Relaxed point defects in IrLa7O12 (R-3)

Each is one defect in a periodic cell, named by the atoms that it adds and removes. Nearby atoms may have rearranged, and its site needn't be the most stable one. Unless it was free, the lattice is the bulk crystal's, which may come from another functional.

One O vacancy (Ir3La21O35, charge +2), loosely relaxed in r2SCAN:
59
Lattice="0 0 -10.2521 5.3051 -9.1887 0 -5.3051 -9.1887 0" pbc="T T T"
O -1.366 -13.925 -9.641
O 2.125 -12.69 -9.476
O -0.739 -10.231 -9.55
O 3.43 -8.944 -9.257
O -4.153 -7.741 -9.26
O 0.68 -1.769 -9.305
La -0.964 -15.946 -8.714
La 0.908 -8.568 -8.628
La -2.595 -5.755 -8.576
La 1.618 -4.137 -8.62
La -0.021 -12.278 -8.486
La 3.666 -11.222 -8.463
La -2.753 -9.638 -8.495
O -1.146 -7.592 -7.818
O 1.917 -6.422 -7.794
O -0.688 -4.409 -7.844
O -2.18 -11.893 -7.541
O 1.408 -10.589 -7.508
O 0.564 -14.547 -7.402
Ir 0.023 -6.123 -6.827
O 3.948 -10.852 -6.137
O -3.133 -9.574 -6.146
O 0.717 -7.851 -5.801
O -1.841 -5.823 -5.841
O 1.185 -4.635 -5.833
La -2.489 -11.835 -5.208
La 1.673 -10.197 -5.216
La 1.075 -14.535 -5.091
La -5.216 -9.307 -5.078
La -1.617 -8.124 -5.071
La 2.498 -6.469 -5.013
La -0.877 -3.698 -5.032
O -1.137 -13.751 -4.432
O 1.928 -12.466 -4.38
O -0.651 -10.48 -4.443
O 3.239 -8.658 -4.241
O -3.993 -7.458 -4.19
O 0.777 -2.033 -4.102
Ir 0.031 -12.221 -3.441
O 2.09 -6.47 -2.792
O -1.46 -7.8 -2.73
O -0.769 -4.059 -2.698
O 0.716 -13.976 -2.45
O -1.842 -11.953 -2.481
O 1.179 -10.749 -2.445
La 2.753 -8.759 -1.819
La -3.683 -7.194 -1.782
La -1.651 -14.206 -1.719
La -0.042 -6.122 -1.669
La 0.903 -2.432 -1.738
La 2.54 -12.661 -1.584
La -0.913 -9.83 -1.637
O 4.107 -10.652 -1.016
O -3.464 -9.461 -1.007
O -0.735 -16.594 -0.939
O 0.779 -8.197 -0.716
O -2.201 -5.773 -0.66
O 1.414 -4.457 -0.696
Ir 5.286 -9.203 -0.012

One O vacancy (Ir3La21O35, charge +1, atomic moments summing to 0.3 μB), relaxed in r2SCAN:
59
Lattice="0 0 -10.2521 5.3051 -9.1887 0 -5.3051 -9.1887 0" pbc="T T T"
O -1.381 -13.932 -9.601
O -0.753 -10.212 -9.555
O 2.15 -12.647 -9.519
O 3.426 -8.925 -9.289
O -4.143 -7.725 -9.27
O 0.682 -1.759 -9.294
La -0.931 -15.954 -8.616
La 0.907 -8.559 -8.622
La -2.569 -5.719 -8.594
La 1.632 -4.134 -8.621
La -0.008 -12.265 -8.521
La 3.663 -11.189 -8.462
La -2.759 -9.623 -8.481
O -1.164 -7.595 -7.822
O 1.879 -6.412 -7.821
O -0.685 -4.388 -7.834
O 0.661 -14.418 -7.472
O -2.169 -11.886 -7.536
O 1.405 -10.579 -7.513
Ir 0.01 -6.124 -6.834
O 3.926 -10.872 -6.129
O -3.138 -9.574 -6.138
O 0.704 -7.865 -5.824
O -1.854 -5.833 -5.842
O 1.185 -4.651 -5.84
La -2.517 -11.834 -5.202
La 1.664 -10.224 -5.204
La 1.012 -14.584 -5.139
La -5.256 -9.269 -5.079
La -1.633 -8.124 -5.065
La 2.509 -6.516 -5.034
La -0.885 -3.706 -5.04
O -1.149 -13.745 -4.424
O 1.898 -12.5 -4.391
O -0.666 -10.491 -4.427
O 3.199 -8.738 -4.163
O -3.962 -7.477 -4.156
O 0.771 -2.055 -4.11
Ir 0.017 -12.238 -3.43
O 2.129 -6.482 -2.767
O -1.436 -7.801 -2.734
O -0.758 -4.063 -2.71
O -1.847 -11.965 -2.454
O 0.706 -13.989 -2.437
O 1.174 -10.766 -2.43
La 2.749 -8.761 -1.795
La -3.67 -7.188 -1.781
La 0.911 -2.429 -1.759
La -1.642 -14.232 -1.679
La -0.022 -6.124 -1.695
La 2.552 -12.664 -1.61
La -0.914 -9.824 -1.639
O -0.71 -16.602 -0.966
O 4.126 -10.651 -1.021
O -3.455 -9.461 -1.008
O 0.759 -8.187 -0.705
O -2.177 -5.759 -0.675
O 1.411 -4.453 -0.697
Ir 5.295 -9.193 -0.016

One La vacancy (Ir3La20O36, charge -3), loosely relaxed in r2SCAN:
59
Lattice="0 0 -10.2521 5.3051 -9.1887 0 -5.3051 -9.1887 0" pbc="T T T"
O -1.435 -13.586 -9.717
O 2.135 -12.602 -9.616
O -0.762 -10.125 -9.515
O 3.388 -9.022 -9.457
O -4.037 -7.756 -9.423
O 0.688 -1.768 -9.28
La 1.002 -8.481 -8.632
La -2.677 -5.718 -8.589
La 1.719 -4.172 -8.624
La -0.013 -12.257 -8.506
La 3.656 -11.166 -8.519
La -2.79 -9.565 -8.49
O 1.676 -6.362 -7.85
O -1.208 -7.567 -7.803
O -0.743 -4.4 -7.815
O -2.166 -11.875 -7.468
O 1.438 -10.498 -7.542
O 1.029 -13.929 -7.283
Ir -0.063 -6.116 -6.784
O 3.906 -10.864 -6.172
O -3.155 -9.554 -6.145
O -0.683 -16.252 -5.887
O 0.685 -7.89 -5.833
O 1.161 -4.629 -5.83
O -1.9 -5.869 -5.726
La -2.57 -11.836 -5.18
La 1.63 -10.264 -5.223
La -0.016 -18.321 -5.144
La 0.906 -14.688 -5.132
La 2.584 -6.543 -5.123
La -0.935 -3.704 -5.095
La -1.64 -8.136 -5.036
O -1.18 -13.683 -4.406
O -0.688 -10.509 -4.392
O 1.892 -12.492 -4.329
O 3.102 -8.866 -4.137
O -3.825 -7.587 -4.064
O 0.738 -2.051 -4.107
Ir -0.006 -12.25 -3.388
O 2.152 -6.513 -2.763
O -0.743 -4.114 -2.772
O -1.366 -7.862 -2.698
O 0.683 -14.019 -2.416
O -1.881 -12.006 -2.433
O 1.156 -10.789 -2.368
La 2.746 -8.8 -1.77
La 0.93 -2.463 -1.789
La 2.565 -12.693 -1.659
La -3.634 -7.234 -1.726
La 0.01 -6.149 -1.733
La -1.604 -14.32 -1.574
La -0.921 -9.875 -1.587
O -0.636 -16.755 -1.252
O 4.15 -10.741 -1.078
O -3.391 -9.547 -1.032
O 0.742 -8.178 -0.699
O -2.134 -5.733 -0.682
O 1.354 -4.502 -0.692
Ir 0.009 -0.036 -0.084

One Ir vacancy (Ir2La21O36, charge -3), loosely relaxed in r2SCAN:
59
Lattice="0 0 -10.2521 5.3051 -9.1887 0 -5.3051 -9.1887 0" pbc="T T T"
O -1.372 -13.965 -9.564
O 2.17 -12.584 -9.562
O -0.797 -10.201 -9.561
O 3.195 -8.854 -9.176
O -3.956 -7.522 -9.186
O 0.767 -1.999 -9.182
La -0.833 -16.074 -8.635
La 3.73 -11.064 -8.638
La -2.894 -9.617 -8.637
La 0.876 -8.551 -8.58
La -2.533 -5.668 -8.581
La 1.665 -4.155 -8.58
La -0.001 -12.251 -8.504
O -1.181 -7.55 -7.763
O 1.829 -6.435 -7.759
O -0.642 -4.382 -7.754
O 0.775 -14.263 -7.484
O -2.127 -11.916 -7.48
O 1.35 -10.576 -7.479
Ir 0.001 -6.124 -6.755
O -0.736 -16.356 -6.2
O 3.924 -10.838 -6.202
O -3.187 -9.556 -6.204
O 0.688 -7.902 -5.786
O -1.88 -5.833 -5.781
O 1.195 -4.643 -5.778
La 0.911 -14.699 -5.173
La -2.572 -11.816 -5.174
La 1.662 -10.241 -5.173
La 5.304 -9.188 -5.128
La -1.661 -8.137 -5.085
La 2.576 -6.558 -5.086
La -0.911 -3.677 -5.082
O -1.193 -13.731 -4.477
O 1.883 -12.544 -4.471
O -0.686 -10.473 -4.469
O 3.185 -8.818 -4.053
O -3.923 -7.54 -4.055
O 0.738 -2.02 -4.057
Ir 0 -12.251 -3.499
O -1.351 -7.799 -2.777
O 2.126 -6.46 -2.778
O -0.767 -4.109 -2.769
O 0.643 -13.992 -2.499
O -1.827 -11.941 -2.497
O 1.184 -10.824 -2.493
La 0.001 -6.125 -1.75
La -1.666 -14.222 -1.678
La 2.538 -12.707 -1.675
La -0.875 -9.823 -1.676
La 2.894 -8.756 -1.623
La -3.728 -7.317 -1.619
La 0.83 -2.306 -1.625
O -0.768 -16.376 -1.07
O 3.957 -10.85 -1.074
O -3.193 -9.524 -1.076
O 0.798 -8.173 -0.697
O -2.172 -5.792 -0.697
O 1.373 -4.412 -0.693

One interstitial O atom (Ir3La21O37, charge -1, atomic moments summing to 0.9 μB), loosely relaxed in r2SCAN:
61
Lattice="0 0 -10.2521 5.3051 -9.1887 0 -5.3051 -9.1887 0" pbc="T T T"
O -1.353 -14.029 -9.532
O 2.213 -12.536 -9.535
O -0.863 -10.194 -9.532
O 3.374 -8.906 -9.527
O -4.091 -7.663 -9.524
O 0.715 -1.818 -9.526
La -0.002 -12.254 -8.578
La 0.819 -8.559 -8.622
La -2.512 -5.622 -8.62
La 1.693 -4.201 -8.62
La -0.827 -16.14 -8.355
La 3.779 -11.025 -8.353
La -2.956 -9.594 -8.354
O -1.211 -7.562 -7.833
O 1.848 -6.457 -7.83
O -0.639 -4.358 -7.823
O 5.302 -9.19 -7.596
O 0.796 -14.305 -7.526
O -2.175 -11.915 -7.524
O 1.377 -10.54 -7.525
Ir 0 -6.128 -6.835
O -0.787 -16.144 -6.027
O 3.762 -10.988 -6.027
O -2.976 -9.624 -6.028
O 0.664 -7.88 -5.844
O -1.847 -5.829 -5.839
O 1.185 -4.677 -5.839
La 0 -0.002 -5.273
La 0.907 -14.634 -5.183
La -2.51 -11.849 -5.183
La 1.605 -10.278 -5.183
La -1.624 -8.1 -5.016
La 2.519 -6.548 -5.019
La -0.895 -3.733 -5.019
O -1.156 -13.719 -4.312
O 1.846 -12.52 -4.314
O -0.693 -10.513 -4.307
O 3.097 -8.81 -4.167
O -3.874 -7.471 -4.167
O 0.776 -2.105 -4.171
Ir 0 -12.252 -3.319
O -1.41 -7.779 -2.693
O 2.134 -6.519 -2.696
O -0.729 -4.08 -2.694
O 0.712 -13.992 -2.337
O -1.859 -12.002 -2.331
O 1.147 -10.768 -2.332
La 2.667 -8.779 -1.828
La -3.633 -7.109 -1.829
La 0.964 -2.495 -1.83
La -0.001 -6.126 -1.671
La -1.617 -14.306 -1.594
La 2.584 -12.627 -1.595
La -0.969 -9.826 -1.594
O -0.654 -16.733 -1.19
O 4.211 -10.575 -1.198
O -3.565 -9.445 -1.198
O 0.676 -8.193 -0.685
O -2.13 -5.681 -0.682
O 1.449 -4.508 -0.682
Ir -0.001 -0.002 -0.124

One interstitial O atom (Ir3La21O37, charge -3, atomic moments summing to 1 μB), loosely relaxed in r2SCAN:
61
Lattice="0 0 -10.2521 5.3051 -9.1887 0 -5.3051 -9.1887 0" pbc="T T T"
O -4.021 -7.674 -9.552
O 0.779 -1.828 -9.555
O -1.372 -14.033 -9.523
O 2.186 -12.538 -9.537
O -0.847 -10.234 -9.536
O 3.005 -8.854 -9.311
La -0.01 -12.268 -8.554
La 0.774 -8.574 -8.591
La -2.524 -5.61 -8.629
La 1.691 -4.199 -8.629
La -0.841 -16.251 -8.432
La 3.778 -10.906 -8.42
La -2.987 -9.59 -8.392
O -1.275 -7.535 -7.776
O 1.794 -6.434 -7.818
O -0.638 -4.363 -7.817
O 5.295 -9.185 -7.555
O 0.802 -14.329 -7.528
O -2.188 -11.935 -7.502
O 1.305 -10.582 -7.455
Ir -0.023 -6.114 -6.803
O -0.813 -16.152 -6.052
O 3.756 -10.969 -6.043
O -2.98 -9.636 -6.036
O 0.665 -7.886 -5.828
O -1.885 -5.804 -5.817
O 1.182 -4.667 -5.817
La 5.299 -9.189 -5.286
La 0.9 -14.656 -5.197
La -2.524 -11.84 -5.167
La 1.625 -10.275 -5.145
La -1.638 -8.091 -5.044
La 2.52 -6.555 -5.019
La -0.908 -3.712 -5.034
O -1.155 -13.727 -4.339
O 1.871 -12.546 -4.344
O -0.685 -10.517 -4.323
O -3.887 -7.482 -4.167
O 0.765 -2.091 -4.17
O 3.115 -8.802 -4.118
Ir 0.021 -12.27 -3.349
O -1.343 -7.721 -2.765
O 2.15 -6.504 -2.697
O -0.725 -4.068 -2.714
O 0.718 -14.007 -2.362
O -1.827 -12.023 -2.359
O 1.21 -10.791 -2.384
La -3.618 -7.195 -1.808
La 0.978 -2.416 -1.802
La 2.723 -8.772 -1.726
La 0.015 -6.105 -1.691
La -1.603 -14.307 -1.583
La 2.598 -12.636 -1.593
La -0.917 -9.821 -1.635
O -3.197 -9.502 -1.347
O -0.707 -16.612 -1.089
O 4.113 -10.673 -1.097
O 0.665 -8.166 -0.697
O -2.12 -5.699 -0.69
O 1.454 -4.473 -0.693
Ir -5.231 -9.202 -0.253

One interstitial La atom (Ir3La22O36, charge +3), loosely relaxed in r2SCAN:
61
Lattice="0 0 -10.2521 5.3051 -9.1887 0 -5.3051 -9.1887 0" pbc="T T T"
O 2.058 -12.721 -9.652
O -1.436 -13.803 -9.65
O -0.625 -10.235 -9.649
O 3.503 -8.928 -9.161
O -4.176 -7.762 -9.16
O 0.671 -1.695 -9.163
La -1.032 -15.722 -8.636
La 3.519 -11.413 -8.64
La -2.491 -9.628 -8.638
La 0.987 -8.542 -8.6
La -2.582 -5.776 -8.599
La 1.597 -4.065 -8.599
La -0.001 -12.253 -8.519
O -1.154 -7.648 -7.867
O 1.893 -6.365 -7.864
O -0.74 -4.366 -7.861
O 0.66 -14.365 -7.564
O -2.159 -11.77 -7.56
O 1.499 -10.627 -7.564
La -0.001 -0.002 -7.301
Ir -0.001 -6.128 -6.893
O -0.715 -16.542 -6.125
O 4.07 -10.725 -6.124
O -3.355 -9.49 -6.128
O 0.702 -7.867 -5.904
O -1.859 -5.867 -5.901
O 1.153 -4.652 -5.897
La 0.924 -14.673 -5.212
La -2.559 -11.845 -5.211
La 1.632 -10.243 -5.213
La -1.631 -8.115 -5.08
La 2.538 -6.546 -5.079
La -0.906 -3.718 -5.079
O -1.178 -13.735 -4.491
O 1.875 -12.532 -4.487
O -0.695 -10.489 -4.488
La 5.302 -9.192 -4.245
O 3.07 -8.809 -4.03
O -3.859 -7.45 -4.034
O 0.784 -2.126 -4.031
Ir -0.001 -12.252 -3.509
O -1.389 -7.818 -2.758
O 2.159 -6.483 -2.758
O -0.772 -4.078 -2.757
O 0.684 -14.008 -2.521
O -1.863 -11.968 -2.52
O 1.176 -10.782 -2.517
La -1.643 -14.211 -1.744
La 2.518 -12.691 -1.744
La -0.879 -9.851 -1.742
La 2.685 -8.745 -1.711
La -3.612 -7.143 -1.716
La 0 -6.127 -1.719
La 0.927 -2.494 -1.714
O -0.684 -16.631 -0.979
O 4.137 -10.653 -0.985
O -3.454 -9.469 -0.983
O 0.754 -8.161 -0.666
O -2.14 -5.766 -0.665
O 1.38 -4.457 -0.662
Ir -0.001 -0.001 0.001

One interstitial La atom (Ir3La22O36, charge +2, atomic moments summing to 0.5 μB), loosely relaxed in r2SCAN:
61
Lattice="0 0 -10.2521 5.3051 -9.1887 0 -5.3051 -9.1887 0" pbc="T T T"
Ir 0 -0.001 -10.184
O -1.456 -13.778 -9.653
O 2.047 -12.749 -9.653
O -0.594 -10.23 -9.651
O 3.509 -8.925 -9.102
O -4.176 -7.767 -9.102
O 0.668 -1.694 -9.103
La -1.038 -15.712 -8.632
La 3.515 -11.422 -8.632
La -2.477 -9.627 -8.632
La 1.005 -8.543 -8.622
La -2.592 -5.79 -8.621
La 1.589 -4.049 -8.622
La -0.002 -12.253 -8.524
O -1.14 -7.646 -7.896
O 1.884 -6.355 -7.894
O -0.745 -4.378 -7.891
O 0.67 -14.347 -7.571
O -2.149 -11.788 -7.567
O 1.478 -10.626 -7.57
La 0.001 -0.002 -7.259
Ir -0.001 -6.128 -6.916
O -0.737 -16.472 -6.15
O 4.024 -10.776 -6.145
O -3.287 -9.505 -6.147
O 0.705 -7.864 -5.925
O -1.858 -5.872 -5.923
O 1.147 -4.65 -5.918
La 0.914 -14.674 -5.221
La -2.559 -11.835 -5.219
La 1.638 -10.248 -5.221
La -1.626 -8.115 -5.085
La 2.536 -6.541 -5.085
La -0.911 -3.722 -5.084
O -1.188 -13.724 -4.495
O 1.868 -12.544 -4.493
O -0.684 -10.486 -4.491
La 0.001 -18.373 -4.316
O 3.035 -8.787 -4.072
O -3.819 -7.425 -4.074
O 0.781 -2.166 -4.07
Ir -0.001 -12.252 -3.511
O -1.371 -7.835 -2.759
O 2.165 -6.461 -2.759
O -0.796 -4.087 -2.759
O 0.657 -14.018 -2.525
O -1.858 -11.944 -2.52
O 1.197 -10.799 -2.521
La -1.666 -14.181 -1.736
La 2.499 -12.731 -1.737
La -0.837 -9.848 -1.735
La 2.786 -8.751 -1.744
La -3.664 -7.234 -1.747
La 0 -6.127 -1.71
La 0.875 -2.404 -1.744
O -0.701 -16.578 -0.836
O 4.093 -10.701 -0.839
O -3.39 -9.484 -0.838
O 0.814 -8.166 -0.691
O -2.175 -5.817 -0.69
O 1.354 -4.403 -0.689

One interstitial Ir atom (Ir4La21O36, charge +3), loosely relaxed in r2SCAN:
61
Lattice="0 0 -10.2521 5.3051 -9.1887 0 -5.3051 -9.1887 0" pbc="T T T"
Ir 0.004 -18.354 -10.19
O 2.006 -12.644 -9.605
O -0.705 -10.23 -9.576
O -1.442 -13.961 -9.508
O 3.399 -8.86 -9.315
O -4.139 -7.606 -9.316
O 0.651 -1.678 -8.935
La -2.656 -9.42 -8.652
La 1.618 -4.264 -8.693
La 3.512 -11.16 -8.628
La 0.925 -8.541 -8.611
La -2.575 -5.657 -8.614
La -0.046 -12.26 -8.541
La -0.915 -15.975 -8.402
O -1.186 -7.574 -7.916
O 1.857 -6.433 -7.783
O -0.657 -4.338 -7.756
O 0.72 -14.274 -7.494
O -2.539 -11.716 -7.466
O 1.409 -10.618 -7.505
Ir -0.024 -6.162 -6.843
Ir 0.816 -1.884 -6.831
O 4.153 -10.81 -6.335
O -3.305 -9.525 -6.269
O -0.758 -16.314 -6.069
O 0.621 -7.92 -5.866
O -1.893 -5.92 -5.871
O 1.1 -4.816 -5.735
La 0.951 -14.683 -5.186
La 1.573 -10.267 -5.186
La -2.338 -12.039 -5.103
La -0.974 -3.811 -5.087
La -1.66 -8.167 -5.045
La 2.494 -6.606 -5.007
La -0.083 -18.208 -4.931
O 0.822 -2.135 -4.683
O 1.907 -12.542 -4.381
O -0.657 -10.532 -4.384
O -1.112 -13.843 -4.302
O 3.059 -8.87 -4.097
O -3.842 -7.521 -4.08
Ir 0.05 -12.293 -3.385
O -1.365 -7.821 -2.755
O -0.655 -3.98 -2.777
O 2.214 -6.538 -2.664
O -1.851 -12.005 -2.459
O 0.742 -14.018 -2.389
O 1.196 -10.809 -2.421
La 0.956 -2.427 -1.897
La 2.589 -12.694 -1.663
La -0.856 -9.849 -1.654
La 2.737 -8.794 -1.733
La -3.605 -7.177 -1.741
La 0.034 -6.133 -1.745
La -1.587 -14.281 -1.625
O -0.623 -16.74 -1.096
O 4.232 -10.717 -0.914
O -3.438 -9.522 -0.913
O 1.403 -4.338 -0.76
O 0.739 -8.176 -0.69
O -2.087 -5.715 -0.693

One interstitial Ir atom (Ir4La21O36, charge +4, atomic moments summing to 0.9 μB), relaxed in r2SCAN:
61
Lattice="0 0 -10.2521 5.3051 -9.1887 0 -5.3051 -9.1887 0" pbc="T T T"
Ir 0.001 -18.362 -10.181
O 1.976 -12.64 -9.614
O -0.715 -10.208 -9.557
O -1.455 -13.961 -9.501
O 3.385 -8.854 -9.329
O -4.156 -7.603 -9.311
O 0.635 -1.658 -8.887
La 3.491 -11.156 -8.669
La 0.945 -8.547 -8.651
La -2.659 -5.646 -8.654
La 1.616 -4.233 -8.731
La -2.66 -9.406 -8.648
La -0.067 -12.251 -8.521
La -0.926 -15.977 -8.381
O -1.139 -7.488 -7.952
O 1.833 -6.419 -7.805
O -0.673 -4.482 -7.826
O 0.682 -14.26 -7.475
O -2.53 -11.706 -7.48
O 1.422 -10.604 -7.504
Ir -0.031 -6.179 -6.842
Ir 0.84 -1.822 -6.818
O 4.209 -10.835 -6.398
O -3.219 -9.574 -6.211
O -0.738 -16.338 -6.054
O -1.88 -5.934 -5.852
O 0.613 -7.846 -5.832
O 1.032 -4.92 -5.704
La 0.95 -14.688 -5.182
La 1.579 -10.272 -5.187
La -2.322 -12.01 -5.109
La -0.999 -3.798 -5.081
La -1.676 -8.175 -4.983
La 2.552 -6.606 -4.962
La -0.064 -18.204 -4.888
O 0.82 -2.132 -4.664
O 1.916 -12.539 -4.389
O -0.646 -10.519 -4.381
O -1.117 -13.837 -4.314
O 3.067 -8.875 -4.113
O -3.836 -7.524 -4.07
Ir 0.055 -12.291 -3.395
O -0.661 -3.99 -2.805
O -1.369 -7.823 -2.73
O 2.224 -6.538 -2.655
O -1.843 -12.001 -2.474
O 0.74 -14.021 -2.408
O 1.198 -10.812 -2.429
La 0.947 -2.427 -1.924
La 2.589 -12.702 -1.675
La 2.735 -8.795 -1.74
La -3.598 -7.184 -1.73
La 0.032 -6.125 -1.732
La -1.586 -14.266 -1.62
La -0.85 -9.852 -1.643
O -0.603 -16.787 -1.135
O 4.234 -10.722 -0.911
O -3.44 -9.539 -0.889
O 1.409 -4.324 -0.774
O 0.741 -8.178 -0.695
O -2.094 -5.7 -0.696

One interstitial Ir atom (Ir4La21O36, charge +2, atomic moments summing to 0.9 μB), loosely relaxed in r2SCAN:
61
Lattice="0 0 -10.2521 5.3051 -9.1887 0 -5.3051 -9.1887 0" pbc="T T T"
Ir 5.301 -9.179 -10.189
O 1.996 -12.648 -9.617
O -0.719 -10.229 -9.558
O -1.458 -13.965 -9.518
O 3.395 -8.885 -9.302
O -4.156 -7.632 -9.298
O 0.638 -1.686 -8.959
La 1.575 -4.242 -8.661
La -0.059 -12.273 -8.55
La 3.522 -11.192 -8.614
La -2.673 -9.433 -8.569
La 0.929 -8.564 -8.611
La -2.607 -5.685 -8.62
La -0.935 -15.978 -8.417
O -1.18 -7.598 -7.931
O 1.855 -6.449 -7.811
O -0.719 -4.443 -7.839
O 0.699 -14.272 -7.492
O -2.532 -11.727 -7.483
O 1.398 -10.644 -7.506
Ir -0.023 -6.201 -6.859
Ir 0.779 -1.87 -6.851
O 4.098 -10.8 -6.324
O -3.138 -9.444 -6.165
O -0.761 -16.295 -6.087
O 0.674 -7.954 -5.878
O -1.895 -5.918 -5.892
O 1.121 -4.827 -5.763
La 0.948 -14.672 -5.183
La 1.628 -10.264 -5.192
La -2.335 -11.957 -5.13
La -0.929 -3.806 -5.141
La -0.024 -18.197 -4.987
La -1.622 -8.132 -5.02
La 2.504 -6.594 -5.01
O 0.812 -2.129 -4.663
O 1.911 -12.542 -4.374
O -0.616 -10.514 -4.373
O -1.116 -13.803 -4.323
O 3.108 -8.86 -4.089
O -3.854 -7.478 -4.051
Ir 0.051 -12.278 -3.38
O -0.655 -4.005 -2.802
O -1.378 -7.821 -2.693
O 2.2 -6.526 -2.668
O -1.857 -11.989 -2.462
O 0.726 -14.014 -2.382
O 1.206 -10.804 -2.403
La 0.939 -2.429 -1.914
La 2.596 -12.702 -1.677
La 2.745 -8.79 -1.738
La -3.626 -7.187 -1.729
La 0.028 -6.128 -1.715
La -1.599 -14.27 -1.629
La -0.861 -9.851 -1.627
O -0.642 -16.726 -1.069
O 4.22 -10.725 -0.928
O -3.449 -9.53 -0.915
O 1.393 -4.325 -0.755
O 0.748 -8.182 -0.686
O -2.103 -5.718 -0.698

O in place of one La atom (Ir3La20O37, charge -1), loosely relaxed in r2SCAN:
60
Lattice="0 0 -10.2521 5.3051 -9.1887 0 -5.3051 -9.1887 0" pbc="T T T"
Ir -0.011 -0.025 -10.226
O -1.552 -12.706 -10.138
O 2.141 -12.626 -9.606
O -1.363 -14.045 -9.461
O -0.734 -10.08 -9.423
O 3.516 -9.028 -9.367
O -4.131 -7.849 -9.365
O 0.657 -1.754 -9.148
La 0.956 -8.528 -8.65
La -2.694 -5.749 -8.636
La 1.69 -4.116 -8.635
La 0.04 -12.248 -8.412
La 3.657 -11.26 -8.425
La -2.754 -9.637 -8.388
O 1.497 -6.342 -7.977
O -1.235 -7.577 -7.791
O -0.743 -4.471 -7.811
O 1.467 -10.522 -7.524
O -2.134 -11.914 -7.433
O 1.149 -13.931 -7.232
Ir -0.076 -6.145 -6.785
O 3.897 -10.92 -6.129
O -3.136 -9.627 -6.093
O -0.656 -16.3 -5.887
O 0.654 -7.839 -5.818
O 1.159 -4.701 -5.827
O -1.738 -5.956 -5.598
La 1.652 -10.336 -5.196
La 0.936 -14.747 -5.116
La -2.564 -11.911 -5.15
La 5.3 -9.186 -5.137
La 2.626 -6.579 -5.086
La -0.913 -3.735 -5.011
La -1.626 -8.262 -4.944
O -1.149 -13.772 -4.389
O -0.655 -10.576 -4.414
O 1.927 -12.551 -4.289
O 3.1 -8.887 -4.147
O -3.801 -7.637 -4.059
O 0.728 -2.127 -4.096
Ir 0.006 -12.307 -3.397
O 2.175 -6.564 -2.754
O -0.724 -4.16 -2.708
O -1.389 -8.007 -2.611
O -1.911 -12.049 -2.543
O 0.692 -14.066 -2.401
O 1.159 -10.843 -2.373
La 2.76 -8.846 -1.82
La -3.632 -7.296 -1.764
La 0.986 -2.585 -1.805
La 0.009 -6.235 -1.705
La -1.588 -14.371 -1.62
La 2.569 -12.749 -1.646
La -0.902 -10.009 -1.51
O -0.636 -16.801 -1.206
O 4.283 -10.685 -1.079
O -3.537 -9.617 -1.025
O 0.784 -8.283 -0.71
O -2.161 -5.798 -0.691
O 1.351 -4.625 -0.659

O in place of one La atom (Ir3La20O37, charge -3), loosely relaxed in r2SCAN:
60
Lattice="0 0 -10.2521 5.3051 -9.1887 0 -5.3051 -9.1887 0" pbc="T T T"
O -1.564 -12.714 -10.148
O 2.124 -12.64 -9.586
O -1.362 -14.056 -9.492
O -0.722 -10.078 -9.431
O 3.398 -9.065 -9.439
O -4.028 -7.812 -9.395
O 0.687 -1.819 -9.236
La 1.018 -8.5 -8.614
La -2.684 -5.762 -8.572
La 1.68 -4.186 -8.592
La 3.664 -11.204 -8.49
La -2.774 -9.612 -8.451
La 0.024 -12.24 -8.417
O -1.209 -7.591 -7.768
O 1.674 -6.383 -7.822
O -0.743 -4.438 -7.781
O 1.458 -10.533 -7.516
O -2.151 -11.945 -7.424
O 1.058 -13.957 -7.244
Ir -0.06 -6.153 -6.747
O 3.917 -10.905 -6.148
O -3.148 -9.607 -6.114
O -0.653 -16.308 -5.884
O 0.695 -7.933 -5.812
O 1.166 -4.666 -5.797
O -1.883 -5.921 -5.664
La 1.654 -10.305 -5.196
La 0.931 -14.75 -5.106
La -2.583 -11.884 -5.14
La 5.301 -9.184 -5.112
La 2.607 -6.59 -5.141
La -0.93 -3.744 -5.058
La -1.624 -8.203 -5.005
O -1.169 -13.76 -4.384
O -0.656 -10.571 -4.426
O 1.914 -12.545 -4.299
O 3.117 -8.905 -4.116
O 0.722 -2.095 -4.057
O -3.809 -7.642 -4.032
Ir -0.001 -12.298 -3.397
O 2.162 -6.543 -2.777
O -1.36 -7.978 -2.653
O -0.738 -4.169 -2.738
O -1.917 -12.033 -2.538
O 0.681 -14.062 -2.397
O 1.158 -10.841 -2.369
La 2.763 -8.859 -1.752
La -1.607 -14.36 -1.655
La -3.612 -7.311 -1.696
La 0.009 -6.222 -1.729
La 0.949 -2.538 -1.746
La 2.572 -12.745 -1.633
La -0.904 -9.976 -1.514
O -0.618 -16.819 -1.247
O 4.161 -10.801 -1.046
O -3.373 -9.621 -0.98
O 0.771 -8.234 -0.692
O -2.133 -5.782 -0.664
O 1.333 -4.612 -0.655
Ir 0.019 -0.093 -0.056
